Relaxed structures from a DFT study of a vacancy of Se beside a vacancy of Se in the same plane in free-standing monolayer 1T-ZrSe2

They can include metastable forms and reference structures, such as a clean host or a free molecule. Learned potentials proposed many of the starting structures, and made any amorphous part.

A slab (Se70Zr36, charge +1, net moment 3 μB), relaxed in rev-vdW-DF2:
106
Lattice="22.6628 0 0 -11.3314 19.6266 0 0 0 19" pbc="T T F"
Se 20.771 0.783 7.548
Se 18.618 4.512 7.548
Se 16.919 1.045 7.778
Se 13.146 1.102 7.928
Se 14.945 4.443 7.885
Se 16.794 7.785 7.874
Se 11.361 17.194 7.874
Se 7.543 17.263 7.885
Se 3.75 17.376 7.928
Se 9.406 1.125 8.031
Se 1.9 14.126 8.031
Se -1.89 14.153 8.02
Se -0.03 17.428 7.976
Se -3.796 17.455 8.02
Se 5.653 1.163 8.093
Se 7.556 4.425 8.148
Se 11.268 4.422 8.053
Se 13.152 7.689 8.093
Se -3.778 10.882 8.054
Se 0.057 10.856 8.093
Se 3.833 10.873 8.148
Se 15.064 10.92 8.113
Se 5.686 14.09 8.053
Se 9.458 14.087 8.093
Se 13.212 14.128 8.113
Se -5.693 14.159 8.074
Se -7.573 17.456 8.054
Se 1.795 1.342 8.23
Se 3.862 4.473 8.206
Se -1.718 7.425 8.23
Se 2.028 7.65 8.206
Se 5.727 7.668 8.225
Se 9.444 7.668 8.175
Se 7.585 10.888 8.175
Se 11.321 10.897 8.173
Zr 20.254 2.971 8.705
Zr 18.581 6.691 9.235
Zr 11.308 19.289 9.235
Zr 16.778 3.253 9.313
Zr 7.429 19.446 9.313
Zr 3.703 19.584 9.434
Zr 13.142 3.248 9.553
Zr 14.959 6.556 9.627
Zr -1.896 9.836 9.604
Zr -3.759 13.109 9.614
Zr -0.004 13.104 9.619
Zr 9.38 16.219 9.627
Zr 1.856 16.346 9.562
Zr 5.607 16.299 9.553
Zr -5.636 16.359 9.614
Zr -1.884 16.358 9.597
Zr -7.539 19.609 9.604
Zr -3.762 19.614 9.619
Zr -0.025 19.603 9.562
Zr 9.485 3.261 9.677
Se -0.385 4.139 9.672
Zr 11.299 6.555 9.745
Zr -5.717 9.902 9.697
Zr 7.549 13.049 9.745
Zr -7.555 13.084 9.714
Zr 3.79 13.126 9.677
Zr -9.392 16.267 9.697
Zr 5.839 3.276 9.765
Zr 2.245 3.416 9.821
Zr 7.634 6.577 9.82
Zr 0.303 6.778 9.821
Zr 9.471 9.829 9.815
Zr 13.196 9.829 9.768
Zr 5.736 9.865 9.82
Zr 1.98 9.961 9.765
Zr 11.333 13.056 9.768
Zr 3.98 6.659 9.926
Se 18.972 2.23 10.732
Se 17.1 5.398 10.95
Se 9.447 18.652 10.95
Se 15.158 2.163 11.042
Se 5.675 18.588 11.042
Se -3.802 8.569 11.081
Se -9.589 18.592 11.081
Se 1.913 18.551 11.124
Se 11.373 2.137 11.211
Se 13.263 5.384 11.24
Se -1.891 11.958 11.21
Se -3.771 15.269 11.211
Se -0.004 15.278 11.194
Se 3.76 15.323 11.211
Se 7.517 15.336 11.24
Se -1.879 18.527 11.194
Se -5.698 18.552 11.21
Se 7.611 2.124 11.307
Se 9.505 5.403 11.35
Se 15.135 8.673 11.258
Se -5.628 11.999 11.275
Se 13.245 12.009 11.342
Se 1.868 12.072 11.307
Se 5.655 12.072 11.35
Se -7.531 15.295 11.275
Se 11.301 15.313 11.258
Se 3.832 2.15 11.356
Se 5.778 5.428 11.423
Se 7.592 8.744 11.41
Se 11.362 8.706 11.37
Se 0.001 8.785 11.356
Se 3.813 8.832 11.423
Se 9.443 12.029 11.37
Se 2.044 5.542 11.452

A slab (Se70Zr36), relaxed in rev-vdW-DF2:
106
Lattice="22.6628 0 0 -11.3314 19.6266 0 0 0 19" pbc="T T F"
Se 20.769 0.801 7.55
Se 18.632 4.501 7.55
Se 16.908 1.039 7.766
Se 13.149 1.097 7.913
Se 14.955 4.436 7.855
Se 16.806 7.781 7.853
Se 11.364 17.206 7.853
Se 7.542 17.276 7.855
Se 3.748 17.381 7.913
Se 9.407 1.119 8.023
Se 11.271 4.42 8.025
Se -3.764 10.881 8.039
Se 1.896 14.129 8.023
Se 5.686 14.093 8.024
Se -1.883 14.155 8.01
Se -0.027 17.43 7.961
Se -7.567 17.468 8.039
Se -3.792 17.461 8.011
Se 5.655 1.165 8.085
Se 7.562 4.421 8.118
Se 9.45 7.667 8.13
Se 13.16 7.691 8.061
Se 0.059 10.857 8.084
Se 3.832 10.881 8.118
Se 7.588 10.893 8.13
Se 11.331 10.904 8.127
Se 15.078 10.924 8.083
Se 9.463 14.094 8.061
Se 13.222 14.139 8.083
Se -5.683 14.165 8.061
Se 1.792 1.35 8.235
Se 3.864 4.476 8.197
Se -1.712 7.419 8.234
Se 2.031 7.65 8.196
Se 5.734 7.672 8.198
Zr 20.252 2.969 8.742
Zr 18.582 6.683 9.226
Zr 11.302 19.293 9.227
Zr 16.772 3.244 9.303
Zr 7.418 19.445 9.303
Zr 3.702 19.583 9.432
Zr 13.138 3.243 9.529
Zr 5.6 16.298 9.529
Zr 14.958 6.544 9.595
Zr -1.89 9.832 9.603
Zr -3.759 13.105 9.604
Zr -0.003 13.101 9.616
Zr 9.369 16.224 9.595
Zr 1.853 16.345 9.554
Zr -5.638 16.361 9.604
Zr -1.887 16.356 9.592
Zr -7.539 19.616 9.604
Zr -3.764 19.616 9.617
Zr -0.027 19.601 9.555
Zr 9.487 3.261 9.658
Se -0.391 4.136 9.732
Zr 11.303 6.554 9.705
Zr 13.199 9.828 9.729
Zr -5.715 9.898 9.679
Zr -7.552 13.086 9.688
Zr 3.79 13.128 9.658
Zr 7.55 13.053 9.705
Zr 11.333 13.059 9.729
Zr -9.394 16.27 9.68
Zr 5.846 3.286 9.756
Zr 2.252 3.425 9.825
Zr 7.642 6.58 9.787
Zr 0.315 6.78 9.824
Zr 9.473 9.831 9.767
Zr 5.742 9.87 9.787
Zr 1.992 9.962 9.755
Zr 3.994 6.667 9.905
Se 18.947 2.216 10.753
Se 17.084 5.397 10.937
Se 9.438 18.639 10.937
Se 15.146 2.157 11.036
Se 5.664 18.58 11.036
Se -3.809 8.563 11.073
Se 1.902 18.544 11.113
Se -9.597 18.588 11.074
Se 11.366 2.137 11.205
Se 13.254 5.384 11.215
Se 15.121 8.666 11.233
Se -1.897 11.956 11.203
Se -3.779 15.264 11.209
Se -0.009 15.272 11.192
Se 3.757 15.317 11.205
Se 7.513 15.328 11.216
Se 11.289 15.304 11.233
Se -5.703 18.547 11.204
Se -1.887 18.524 11.192
Se 7.613 2.125 11.299
Se 9.504 5.406 11.316
Se 11.354 8.703 11.331
Se -5.641 11.995 11.261
Se 9.437 12.024 11.331
Se 13.235 12.003 11.303
Se 1.87 12.073 11.299
Se 5.656 12.07 11.315
Se -7.541 15.286 11.261
Se 3.834 2.152 11.359
Se 5.786 5.438 11.41
Se 2.063 5.553 11.45
Se 7.593 8.745 11.378
Se 0.004 8.787 11.358
Se 3.825 8.834 11.41
